Relaxed structures: P63/mmc AuSn(10-10) on P63/mmc CaIn2P2(0001)

4 cells of AuSn(10-10) on 7 of CaIn2P2(0001), with [1-213] along [1-100]; the film is strained by +3.1% and −1.1% in the plane and −1.3% along its normal. The learned potential PET-MAD placed the film on the substrate, for up to three pairs of terminations. DFT then relaxed up to 6 Å on each side of the interface, with the rest of the substrate held and the rest of the film rigid, and the same atoms of each slab alone.

The interface (32 Au, 21 Ca, 42 In, 42 P and 32 Sn atoms), relaxed in r2SCAN+rVV10:
169
Lattice="0 6.9899 0 -14.1246 -3.4949 0 0 0 51.84" pbc="T T F"
In -12.107 -2.331 6.547
In -10.089 1.164 6.547
In -6.054 1.164 6.547
In -2.018 1.164 6.547
In -8.072 4.659 6.547
In -4.036 4.659 6.547
In 0 4.659 6.547
P -10.088 -1.163 7.804
P -6.053 -1.163 7.804
P -12.106 2.332 7.804
P -8.07 2.332 7.804
P -4.035 2.332 7.804
P 0.001 2.332 7.804
P -2.017 5.827 7.804
Ca -14.123 -3.492 9.532
Ca -12.105 0.003 9.532
Ca -8.069 0.003 9.532
Ca -4.034 0.003 9.532
Ca -10.087 3.498 9.532
Ca -6.052 3.498 9.532
Ca -2.016 3.498 9.532
P -12.107 -2.33 11.349
P -10.089 1.165 11.349
P -6.053 1.165 11.349
P -2.018 1.165 11.349
P -8.071 4.66 11.349
P -4.036 4.66 11.349
P 0 4.66 11.349
In -10.089 -1.165 12.526
In -6.053 -1.165 12.526
In -12.107 2.33 12.526
In -8.071 2.33 12.526
In -4.036 2.33 12.526
In 0 2.33 12.526
In -2.018 5.825 12.526
In -10.089 -1.165 15.306
In -6.053 -1.165 15.306
In -12.107 2.33 15.306
In -8.071 2.33 15.306
In -4.036 2.33 15.306
In 0 2.33 15.306
In -2.018 5.825 15.306
P -12.107 -2.33 16.482
P -10.089 1.165 16.482
P -6.053 1.165 16.482
P -2.018 1.165 16.482
P -8.071 4.66 16.482
P -4.036 4.66 16.482
P 0 4.66 16.482
Ca -12.107 0 18.271
Ca -8.071 0 18.271
Ca -4.036 0 18.271
Ca 0 0 18.271
Ca -10.089 3.495 18.271
Ca -6.053 3.495 18.271
Ca -2.018 3.495 18.271
P -10.089 -1.165 20.06
P -6.053 -1.165 20.06
P -12.107 2.33 20.06
P -8.071 2.33 20.06
P -4.036 2.33 20.06
P 0 2.33 20.06
P -2.018 5.825 20.06
In -12.107 -2.33 21.237
In -10.089 1.165 21.237
In -6.053 1.165 21.237
In -2.018 1.165 21.237
In -8.071 4.66 21.237
In -4.036 4.66 21.237
In 0 4.66 21.237
In -12.107 -2.33 24.017
In -10.089 1.165 24.017
In -6.053 1.165 24.017
In -2.018 1.165 24.017
In -8.071 4.66 24.017
In -4.036 4.66 24.017
In 0 4.66 24.017
P -10.089 -1.165 25.193
P -6.053 -1.165 25.193
P -12.107 2.33 25.193
P -8.071 2.33 25.193
P -4.036 2.33 25.193
P 0 2.33 25.193
P -2.018 5.825 25.193
Ca -8.091 0.008 26.931
Ca -6.053 3.517 26.936
Ca -12.107 -0.016 27.009
Ca -4.001 -0.001 26.973
Ca -10.09 3.508 26.996
Ca -2.014 3.462 26.986
Ca -0.011 6.986 27.037
P -6.086 1.176 28.592
P -0.05 4.6 28.712
P -8.07 4.694 28.683
P -3.984 4.674 28.748
P -10.034 1.179 28.828
P -12.064 -2.281 28.923
P -2.009 1.098 28.927
In -6.037 -1.172 29.772
In -12.132 2.298 29.818
In -4.134 2.334 29.84
In -7.972 2.415 30.014
In -14.122 -1.167 30.136
In -9.96 -1.078 30.102
In -2.002 5.735 30.152
Au -5.9 2.487 31.998
Sn -9.553 3.761 32.197
Sn -13.1 1.487 32.34
Sn -6.231 -0.258 32.408
Sn -3.029 2.459 32.57
Au -1.753 5.013 32.785
Au -9.093 -0.593 32.861
Au -0.109 2.528 32.87
Au -3.679 -0.059 33.467
Au -12.441 3.882 33.484
Au -10.52 1.665 33.613
Au -7.135 4.358 33.555
Sn -0.994 0.25 34.347
Sn -7.824 1.752 34.304
Sn -4.496 4.434 34.316
Sn -11.604 -0.702 34.4
Sn -0.929 3.69 35.439
Sn -8.188 -1.496 35.753
Sn -4.488 1.078 35.794
Sn -11.573 2.816 35.904
Au -7.133 0.835 36.842
Au -3.592 3.496 36.848
Au -0.169 6.088 36.835
Au -10.725 -1.746 36.948
Au -12.547 0.397 36.851
Au -1.814 1.356 36.895
Au -8.894 3.032 36.934
Au -5.367 5.631 36.92
Sn -13.353 -1.976 38.08
Sn -9.822 0.645 38.08
Sn -6.29 3.267 38.08
Sn -2.759 5.888 38.08
Sn -6.292 -0.23 39.366
Sn -13.354 1.518 39.366
Sn -2.76 2.391 39.366
Sn -9.823 4.139 39.366
Au -12.469 -3.07 40.574
Au -8.938 -0.448 40.574
Au -3.64 -0.012 40.574
Au -10.702 1.735 40.574
Au -5.407 2.173 40.574
Au -0.109 2.609 40.574
Au -7.171 4.356 40.574
Au -1.875 4.794 40.574
Sn -11.586 -0.665 41.685
Sn -0.993 0.208 41.685
Sn -8.055 1.956 41.685
Sn -4.524 4.577 41.685
Sn -8.046 -1.533 43.116
Sn -4.515 1.088 43.116
Sn -11.577 2.836 43.116
Sn -0.984 3.709 43.116
Au -10.67 -1.745 44.169
Au -5.417 -1.323 44.175
Au -12.479 0.425 44.175
Au -7.139 0.876 44.169
Au -1.886 1.298 44.175
Au -8.948 3.046 44.175
Au -3.608 3.497 44.169
Au -0.076 6.118 44.169
Sn -13.343 -1.97 45.287
Sn -9.811 0.651 45.287
Sn -6.28 3.272 45.287
Sn -2.749 5.894 45.287

The strained slab of P63/mmc AuSn(10-10) alone (32 Au and 32 Sn atoms), relaxed in r2SCAN+rVV10:
64
Lattice="0 6.9899 0 -14.1246 -3.4949 0 0 0 26.88" pbc="T T F"
Sn -6.256 -0.221 6.874
Sn -13.319 1.526 6.875
Sn -2.725 2.4 6.874
Sn -9.787 4.147 6.874
Au -12.451 -3.074 8.028
Au -8.919 -0.453 8.028
Au -3.592 0.011 8.03
Au -10.654 1.758 8.03
Au -5.388 2.169 8.028
Au -0.061 2.632 8.03
Au -7.123 4.379 8.03
Au -1.857 4.79 8.028
Sn -11.553 -0.659 9.026
Sn -0.96 0.215 9.026
Sn -8.021 1.962 9.026
Sn -4.49 4.584 9.026
Sn -8.034 -1.539 10.498
Sn -4.503 1.082 10.498
Sn -11.565 2.83 10.499
Sn -0.972 3.704 10.499
Au -10.686 -1.741 11.606
Au -12.444 0.409 11.606
Au -7.155 0.881 11.606
Au -1.851 1.283 11.605
Au -8.913 3.03 11.606
Au -3.624 3.502 11.606
Au -5.382 5.652 11.605
Au -0.093 6.123 11.606
Sn -13.333 -1.977 12.788
Sn -9.802 0.645 12.788
Sn -6.27 3.266 12.788
Sn -2.739 5.887 12.788
Sn -6.272 -0.231 14.074
Sn -13.334 1.517 14.074
Sn -2.74 2.391 14.074
Sn -9.803 4.138 14.074
Au -12.449 -3.07 15.282
Au -8.918 -0.449 15.282
Au -3.62 -0.013 15.282
Au -10.682 1.735 15.282
Au -5.386 2.172 15.282
Au -0.089 2.608 15.282
Au -7.151 4.356 15.282
Au -1.855 4.793 15.282
Sn -11.566 -0.666 16.393
Sn -0.973 0.208 16.393
Sn -8.035 1.955 16.393
Sn -4.504 4.576 16.393
Sn -8.026 -1.534 17.824
Sn -4.495 1.087 17.824
Sn -11.557 2.835 17.824
Sn -0.964 3.708 17.824
Au -10.65 -1.746 18.877
Au -5.397 -1.324 18.883
Au -12.459 0.424 18.883
Au -7.119 0.875 18.877
Au -1.866 1.298 18.883
Au -8.928 3.045 18.883
Au -3.588 3.496 18.877
Au -0.056 6.117 18.877
Sn -13.323 -1.971 19.995
Sn -9.791 0.65 19.995
Sn -6.26 3.272 19.995
Sn -2.729 5.893 19.995
